Relaxed structures: amorphous Si66B27Ba7 oxynitride with 19% N

A learned potential made each cell by melting and quenching, and DFT then relaxed it at 0 K.

A cell of the glass, with its volume free (B10Ba3N12O50Si25), relaxed in r2SCAN+rVV10:
100
Lattice="11.1473 0 0 0 11.1473 0 0 0 11.1473" pbc="T T T"
B 2.175 4.849 0.149
O 2.223 9.911 0.206
O 10.72 2.67 0.361
B 4.444 5.669 0.385
O 6.516 8.275 0.586
O 4.253 0.326 0.752
O 8.897 0.873 0.789
Ba 7.766 4.446 0.799
Si 10.481 1.076 0.851
O 5.606 5.614 0.883
O 3.801 2.84 0.997
O 1.437 4.867 1.355
Si 3.303 10.265 1.376
O 4.21 8.969 1.589
Si 5.752 8.645 1.962
O 11.041 0.509 2.266
O 10.167 6.721 2.478
Si 4.18 3.076 2.571
O 6.595 9.878 2.553
O 0.368 8.933 2.729
O 5.81 3.157 2.76
N 2.416 10.734 2.791
Si 1.873 4.934 2.906
B 8.92 6.595 2.852
O 8.367 3.01 3.053
N 7.711 6.289 3.057
O 5.594 7.497 3.112
Si 0.751 10.505 3.075
N 3.524 4.534 3.169
Si 0.133 7.496 3.43
O 3.664 1.857 3.478
B 6.362 6.428 3.493
O 6.639 0.835 3.587
B 6.143 10.65 3.648
Si 6.92 2.363 3.659
O 0.96 3.829 3.701
N 1.497 6.474 3.674
O 4.734 10.565 3.835
Si 3.413 0.35 4.008
B 8.626 3.458 4.369
O 5.839 5.518 4.362
Si 4.333 4.97 4.674
O 0.45 10.623 4.662
O 9.715 4.167 4.755
O 10.497 7.609 4.872
O 10.93 1.894 5.027
Si 0.054 3.479 4.992
B 2.164 6.585 4.963
O 6.703 9.983 4.988
O 3.486 6.317 5.147
N 7.513 2.965 5.166
B 7.889 10.479 5.152
N 9.008 11.079 5.17
O 3.014 0.291 5.548
Si 10.541 0.392 5.504
O 4.315 3.836 5.765
Ba 4.228 8.925 5.96
O 1.558 7.069 6.091
Si 11.145 7.483 6.358
N 0.735 3.98 6.458
Si 7.582 3.115 6.848
O 0.198 8.929 6.981
N 10.701 0.328 7.238
Ba 3.003 2.288 7.165
O 7.56 4.711 7.184
O 9.086 2.611 7.348
N 10.386 6.362 7.429
Si 11.002 4.765 7.544
O 6.437 2.385 7.772
O 6.139 6.83 7.99
O 5.251 9.046 8.099
Si 0.04 10.079 8.07
Si 9.928 1.504 8.209
Si 6.936 5.518 8.441
B 6.164 8.18 8.456
O 1.445 10.384 8.852
O 0.079 2.208 8.956
Si 9.83 6.183 9.102
N 10.598 4.638 9.215
O 7.278 8.469 9.248
O 10.155 9.503 9.165
O 8.956 0.832 9.29
O 6.037 4.463 9.299
Si 6.097 2.806 9.352
O 8.246 5.921 9.379
O 4.599 2.177 9.682
Si 0.195 3.335 10.132
O 10.368 7.326 10.087
B 9.853 8.62 10.142
O 2.405 1.219 10.356
O 1.678 3.907 10.361
Si 1.554 10.979 10.356
N 7.131 2.353 10.539
Si 7.949 0.924 10.594
O 7.048 10.717 10.644
Si 7.404 9.146 10.705
O 0.077 0.171 10.882
Si 3.832 1.649 11.039
N 3.249 5.655 11.008
O 8.976 8.932 11.127

A cell of the glass, with its volume free (B10Ba3N12O50Si25), relaxed in r2SCAN+rVV10:
100
Lattice="11.2142 0 0 0 11.2142 0 0 0 11.2142" pbc="T T T"
N 5.315 8.754 0.285
O 1.02 10.6 0.436
O 6.412 2.523 0.643
Si 6.921 8.131 0.562
O 9.033 0.103 0.794
Si 4.153 7.564 0.811
O 4.988 6.138 0.939
Si 7.604 3.543 1.148
N 0.127 1.546 1.207
B 0.968 0.288 1.472
O 8.87 2.856 1.912
Ba 3.284 2.288 2.034
O 6.928 4.675 2.104
Si 6.025 6.046 2.232
N 6.862 7.579 2.233
Si 9.028 10.514 2.215
O 3.548 7.767 2.316
Si 10.174 1.942 2.371
O 10.291 9.472 2.36
N 1.749 0.301 2.628
N 7.616 9.917 2.771
O 9.502 0.646 3.145
B 7.009 8.705 3.174
O 11.203 2.745 3.36
O 0.174 7.238 3.418
O 5.024 5.886 3.504
Si 11.053 8.821 3.609
B 1.929 10.706 3.72
O 4.695 1.029 3.76
Si 3.809 7.004 3.777
O 2.456 6.069 4.048
O 1.201 9.564 4.05
Si 0.931 6.302 4.515
O 6.544 8.688 4.505
O 0.103 4.912 4.68
Ba 7.135 0.269 4.787
B 4 0.514 4.759
Si 11.188 3.316 4.842
O 2.826 11.022 4.774
O 10.114 8.856 4.976
N 4.179 7.977 5.063
O 9.773 2.69 5.383
B 5.457 8.437 5.355
O 1.151 2.834 5.87
O 4.528 0.576 6.109
N 0.766 7.081 6.067
Si 10.629 8.124 6.32
O 3.651 2.737 6.449
O 5.708 8.912 6.669
O 9.039 4.617 6.779
O 2.17 5.041 6.793
Si 9.254 3.03 6.866
Si 2.256 3.45 6.905
O 9.461 7.184 6.928
B 3.981 1.493 6.957
Ba 3.003 9.382 7.134
O 7.988 2.093 7.22
O 11.181 9.142 7.42
Si 1.412 6.31 7.459
O 6.794 11.101 7.497
O 10.693 0.395 7.719
Si 9.447 5.826 7.747
O 10.404 2.756 7.961
Si 6.431 9.505 7.999
O 3.664 1.115 8.243
Si 7.26 1.161 8.364
O 11.053 5.571 8.415
B 10.518 1.492 8.502
O 2.173 3.179 8.51
N 2.182 7.192 8.578
Si 11.018 10.211 8.616
N 7.695 8.762 8.666
O 8.383 5.745 8.914
O 5.101 9.785 8.962
O 6.162 2.135 9.053
O 1.28 10.361 9.247
Si 2.961 2.057 9.417
O 7.983 0.637 9.685
B 8.471 9.128 9.731
N 9.774 9.869 9.702
N 10.378 1.344 9.912
B 2.258 6.912 9.949
Si 0.098 5.218 10.159
Si 9.333 0.118 10.445
N 1.859 1.329 10.413
O 4.153 2.579 10.454
Si 8.443 5.697 10.518
O 1.462 5.917 10.548
Si 4.755 10.085 10.537
B 1.841 10.9 10.516
Si 5.638 1.86 10.577
O 0.242 3.677 10.582
O 3.201 10.404 10.66
Si 0.365 2.055 10.841
O 10.034 5.937 10.843
O 3.084 7.532 10.84
O 5.494 0.297 10.95
O 8.14 4.182 10.983
O 7.351 6.671 11.108
O 8.059 9.063 11.11

A cell of the glass, with its volume free (B11Ba2N11O50Si24), relaxed in r2SCAN+rVV10:
98
Lattice="11.1285 0 0 0 11.1285 0 0 0 11.1285" pbc="T T T"
Si 5.719 3.398 0.024
O 7.023 4.378 0.085
O 0.242 6.525 0.155
O 5.441 10.735 0.197
O 2.75 2.508 0.275
Si 9.846 5.979 0.367
O 0.827 9.547 0.473
Si 1.776 6.245 0.639
O 10.005 4.491 0.939
O 9.261 8.897 1.08
Si 10.231 2.964 1.243
O 1.992 4.827 1.366
Si 10.556 9.815 1.357
O 7.311 0.882 1.491
O 10.024 0.181 1.588
O 5.302 3.079 1.557
Si 2.073 3.241 1.574
O 9.151 6.65 1.707
O 2.094 7.428 1.709
Si 5.992 11.067 1.671
O 0.591 2.669 1.816
Si 1.602 8.94 1.845
B 8.963 7.937 2.056
O 2.867 9.842 2.229
Si 8.728 0.882 2.293
O 9.191 2.422 2.382
O 6.506 9.749 2.462
N 4.705 0.62 2.613
O 0.247 9.246 2.718
Si 4.571 2.344 2.814
O 3.024 2.826 2.812
N 8.59 8.345 3.389
Si 3.659 10.622 3.383
O 8.425 0.026 3.65
Si 7.629 9.704 3.648
O 2.505 0.297 4.282
O 5.227 2.629 4.264
O 4.356 9.529 4.373
B 8.912 7.483 4.552
O 8.052 6.454 4.787
O 6.908 9.668 5.124
O 9.964 7.833 5.338
N 3.823 4.824 5.42
B 1.993 0.202 5.471
Si 5.363 9.978 5.572
O 4.99 0.41 5.655
Si 5.215 1.999 5.759
O 3.535 7.445 6.048
Si 7.472 5.839 6.181
O 1.282 8.343 6.196
Si 4.377 6.08 6.31
O 5.971 6.394 6.32
O 6.675 2.094 6.4
N 7.985 4.186 6.362
O 0.338 5.986 6.55
O 1.505 0.144 6.594
B 7.781 2.831 6.63
Si 10.991 7.564 6.613
Si 3.291 3.946 6.683
O 4.067 2.504 6.797
B 2.421 7.765 6.807
O 1.699 3.679 6.914
O 5.211 9.352 7.043
B 9.035 4.787 7.215
O 8.77 2.083 7.301
N 8.628 6.135 7.409
Si 0.596 4.724 7.528
N 10.173 4.027 7.679
B 9.933 2.637 7.811
Ba 8.669 10.437 7.786
N 3.949 5.23 8.059
N 10.328 8.14 8.064
N 2.405 7.567 8.189
B 5.379 9.653 8.366
O 10.788 1.807 8.459
Si 8.969 7.292 8.657
O 5.619 10.996 8.704
O 6.353 5.137 8.852
O 1.293 5.166 8.926
N 7.639 8.319 8.87
Ba 1.297 9.734 8.901
B 5.018 4.837 9.032
Si 2.62 6.152 8.957
O 5.287 8.71 9.336
B 6.483 8.017 9.611
O 10.118 10.859 9.88
O 3.507 0.777 9.957
Si 10.751 1.177 9.968
Si 5.129 0.596 10.082
N 8.894 6.12 10.079
O 4.633 4.184 10.189
Si 7.222 5.665 10.206
O 1.221 1.045 10.32
O 5.917 1.99 10.33
B 2.481 1.475 10.566
O 2.837 6.369 10.558
O 6.361 7.002 10.584
O 10.012 2.224 10.945

A cell of the glass, with its volume free (B10Ba3N12O50Si25), relaxed in r2SCAN+rVV10:
100
Lattice="11.0866 0 0 0 11.0866 0 0 0 11.0866" pbc="T T T"
O 2.88 4.67 0.01
N 1.166 2.538 0.061
Si 0.96 0.893 0.315
Si 5.536 2.794 0.292
O 3.174 7.215 0.269
O 4 2.315 0.449
B 2.093 8.004 0.501
O 5.364 9.051 0.483
O 5.364 6.039 0.623
Si 3.751 5.821 0.784
Si 6.639 5.164 1.103
O 10.279 9.024 1.072
N 6.137 3.606 1.636
O 1.503 7.994 1.709
O 10.48 6.454 1.77
O 0.993 0.323 1.853
Si 5.241 9.31 2.034
Si 10.983 7.971 2.117
O 3.414 5.36 2.278
O 4.024 10.37 2.39
O 7.185 5.53 2.615
O 6.649 9.88 2.637
O 4.834 7.936 2.866
B 0.586 0.864 3.058
N 0.753 2.283 3.255
Si 6.55 4.031 3.287
B 1.622 3.165 3.553
N 10.729 8.31 3.727
Si 3.713 5.111 3.823
B 3.957 7.812 3.941
O 0.002 0.051 4.012
Ba 9.408 5.891 4.035
Si 3.755 10.452 4.003
O 5.13 4.362 4.063
Si 6.853 10.432 4.149
N 7.729 3.374 4.223
N 2.385 4.067 4.313
O 7.885 0.59 4.394
O 3.696 6.582 4.493
O 3.361 8.935 4.455
O 2.684 0.478 4.553
N 5.276 10.912 4.638
Si 10.962 9.632 4.677
O 7.305 9.154 5.056
Si 7.669 2.033 5.198
B 5.204 0.82 5.612
B 2.806 1.249 5.711
O 1.092 9.626 5.822
O 9.707 9.754 5.788
Si 1.771 3.769 5.903
O 0.175 4.184 5.92
N 6.237 1.715 6.029
O 1.808 2.146 6.141
Si 8.353 8.994 6.273
N 4.016 1.191 6.407
O 8.729 2.185 6.537
O 8.479 7.354 6.483
O 9.232 5.02 6.653
B 10.288 4.15 6.841
O 2.459 4.779 6.912
N 2.781 7.597 7.063
Si 1.622 8.724 7.078
Si 5.154 2.148 7.244
O 4.945 3.733 7.439
Si 8.673 6.229 7.619
O 0.16 8.055 7.613
B 8.82 2.845 7.746
O 7.951 9.58 7.67
Ba 10.664 0.228 7.794
Si 2.595 6.178 7.81
O 10.17 3.306 7.937
O 1.862 9.959 8.209
B 0.066 6.935 8.344
O 7.38 5.718 8.448
O 5.588 1.428 8.628
O 1.11 6.106 8.702
O 9.871 6.471 8.707
N 7.859 3.063 8.806
O 3.823 5.714 8.793
Si 4.313 4.179 8.879
O 8.088 0.496 8.978
O 3.137 3.09 9.199
Si 7.93 9.932 9.347
Si 7.022 1.618 9.359
O 6.374 9.394 9.45
Si 7.169 4.491 9.515
O 9.592 9.41 9.472
O 4.069 9.668 9.68
Si 2.49 9.896 9.72
N 5.606 3.965 10.007
B 5.283 9.378 10.244
O 2.123 0.184 10.472
O 1.653 8.747 10.519
O 10.614 0.276 10.829
Si 2.703 3.033 10.799
O 6.63 1.669 10.934
Ba 10.868 4.86 10.959
O 7.782 5.053 10.974
Si 9.708 9.988 11.037
O 8.109 10.215 11.076

A cell of the glass, with its volume free (B10Ba2N12O51Si26), relaxed in r2SCAN+rVV10:
101
Lattice="11.2193 0 0 0 11.2193 0 0 0 11.2193" pbc="T T T"
O 7.76 6.631 0.318
O 2.799 4.607 0.578
O 10.199 7.481 0.66
Si 0.475 8.007 0.905
Si 6.965 10.064 0.931
Si 3.881 3.461 0.997
O 8.333 9.189 1.036
O 5.733 8.988 1.07
Si 8.674 7.619 1.169
O 7.343 3.062 1.287
O 1.294 6.763 1.495
B 4.888 8.097 1.635
O 2.976 2.283 1.657
Si 1.942 5.341 1.766
O 3.575 8.501 1.836
O 0.495 9.284 1.914
O 4.936 4.165 2.024
O 5.283 6.841 2.034
O 0.846 4.273 2.272
N 6.851 10.995 2.423
O 2.623 10.983 2.481
Si 7.959 3.406 2.75
O 9.528 3.815 2.719
O 8.496 7.129 2.697
Si 4.659 5.555 2.821
Si 3.021 1.283 2.908
O 3.051 5.642 2.892
Si 3.131 9.517 3.013
O 4.588 1.185 3.347
Si 10.909 4.378 3.397
O 7.133 4.573 3.523
Si 5.507 11.088 3.496
O 7.902 2.063 3.644
Si 0.391 9.357 3.568
O 10.674 5.952 3.684
Si 7.752 0.476 3.776
O 4.552 9.82 3.823
Si 9.55 7.078 3.917
O 10.287 8.501 3.928
N 1.972 8.881 4.051
O 2.175 1.815 4.16
O 0.127 10.764 4.352
O 9.052 11.043 4.365
N 5.087 5.431 4.482
B 6.448 4.993 4.661
O 6.463 0.167 4.811
N 0.197 3.577 4.829
B 10.204 10.957 5.105
O 2.523 6.466 5.183
O 8.663 6.722 5.224
Si 1.729 2.918 5.274
O 2.979 3.966 5.403
Si 3.685 5.42 5.527
Si 2.137 8.005 5.527
B 8.475 5.456 5.718
B 10.297 3.447 5.798
O 7.151 5.015 5.848
O 9.519 4.646 5.99
O 0.547 7.987 5.952
O 10.016 2.389 6.496
O 10.162 10.94 6.458
O 1.722 2.185 6.73
N 3.202 8.534 6.691
Ba 4.808 10.746 6.971
N 4.202 5.826 7.167
Si 11.201 8.159 7.438
O 9.621 8.011 7.551
Si 3.904 7.494 7.776
B 4.532 4.671 7.854
Si 10.691 10.874 7.997
O 0.454 9.588 8.052
O 5.273 8.38 8.161
O 7.058 0.114 8.339
Si 1.333 2.168 8.317
N 4.774 3.485 8.292
O 0.732 7.031 8.298
Ba 8.85 3.366 8.428
B 8.691 7.489 8.449
O 0.315 0.92 8.535
N 7.64 8.518 8.842
N 0.548 3.564 8.854
N 8.639 6.154 8.892
B 6.327 7.898 8.905
O 9.46 10.605 9.027
O 2.717 1.95 9.191
O 3.164 7.244 9.236
Si 7.89 10.181 9.197
O 5.052 0.863 9.322
Si 4.303 2.32 9.417
B 0.886 4.603 9.535
B 6.483 0.659 9.646
O 6.079 6.725 9.559
Si 1.611 7.145 9.624
O 7.12 1.938 10.039
Si 7.47 5.998 10.079
O 1.181 5.651 10.233
O 7.112 4.436 10.339
N 6.986 10.731 10.586
O 1.173 8.281 10.681
N 4.855 2.904 10.975
Si 6.58 3.087 11.06

A cell of the glass, with its volume free (B10Ba3N12O50Si25), relaxed in r2SCAN+rVV10:
100
Lattice="11.2195 0 0 0 11.2195 0 0 0 11.2195" pbc="T T T"
N 8.148 1.061 0.031
Si 9.465 2.097 0.147
N 1.13 6.435 0.259
O 9.009 7.463 0.49
O 4.79 9.69 0.545
B 6.865 1.845 0.637
B 2.092 5.623 0.622
Si 7.618 6.542 0.61
N 9.896 10.056 0.645
O 9.309 3.561 0.754
Si 11.178 11.178 0.826
O 2.922 4.689 0.856
O 10.646 1.465 1.086
N 6.379 7.663 1.061
O 3.203 0.497 1.153
Si 9.551 8.591 1.494
N 7.63 5.387 1.769
O 6.729 1.853 1.951
Ba 5.37 3.893 2.036
Si 9.022 4.552 2.002
O 0.932 10.826 2.099
O 10.393 5.458 2.197
O 10.711 7.87 2.462
O 8.348 8.978 2.532
Si 2.483 11.186 2.517
Si 6.84 8.353 2.587
B 10.949 6.513 2.801
O 3.113 9.739 2.924
O 5.809 9.514 3.009
O 8.899 3.735 3.422
O 2.665 0.94 3.819
Si 4.453 9.525 3.848
O 0.624 6.354 3.871
O 6.893 7.388 3.899
O 8.83 6.182 4.603
O 4.188 8.145 4.601
Si 8.633 4.537 4.781
Ba 0.409 8.974 4.835
B 7.663 6.896 4.883
O 4.494 10.718 4.918
B 1.144 5.92 5.089
Si 3.088 0.242 5.334
O 7.107 4.347 5.339
O 4.893 5.813 5.387
N 2.321 6.514 5.672
Si 3.896 7.047 5.708
O 1.887 10.553 5.765
O 9.653 3.949 5.855
O 4.659 3.353 6.097
O 6.248 1.567 6.155
B 4.96 2.017 6.241
N 0.547 5.16 6.199
Si 6.223 5.402 6.227
N 7.151 6.849 6.265
N 3.737 1.236 6.597
B 10.769 4.23 6.564
O 7.847 10.781 6.938
Si 7.319 1.065 7.283
Si 1.637 5.99 7.302
O 0.98 7.645 7.314
O 4.223 7.637 7.257
O 10.038 9.144 7.266
O 8.737 1.86 7.441
B 7.896 7.228 7.446
Si 4.324 4.032 7.582
O 2.984 4.922 7.68
O 5.703 4.937 7.716
O 10.854 3.509 7.77
B 3.376 1.557 7.937
Si 8.639 9.76 7.916
O 8.798 6.372 8.014
O 7.708 8.453 8.019
Si 0.108 8.659 8.195
B 4.773 7.895 8.429
O 0.87 10.052 8.399
Si 9.488 2.861 8.451
O 2.284 1.027 8.646
N 4.173 2.652 8.63
O 6.527 1.19 8.662
O 8.408 3.981 8.869
O 1.125 5.771 8.886
O 9.054 10.49 9.294
Si 8.689 5.488 9.374
Si 1.674 10.933 9.431
O 10.978 7.972 9.61
N 5.268 8.137 9.587
Si 5.438 1.897 9.677
O 10.137 2.28 9.839
Ba 1.543 3.315 10.003
O 4.589 0.565 10.113
O 10.135 5.509 10.109
Si 0.235 6.479 10.087
O 2.772 10.07 10.222
O 7.476 6.028 10.279
O 0.741 0.267 10.631
Si 8.499 10.67 10.846
O 7.208 9.717 10.854
N 6.054 2.663 10.976
Si 5.892 8.753 11.023
Si 3.876 10.83 11.154
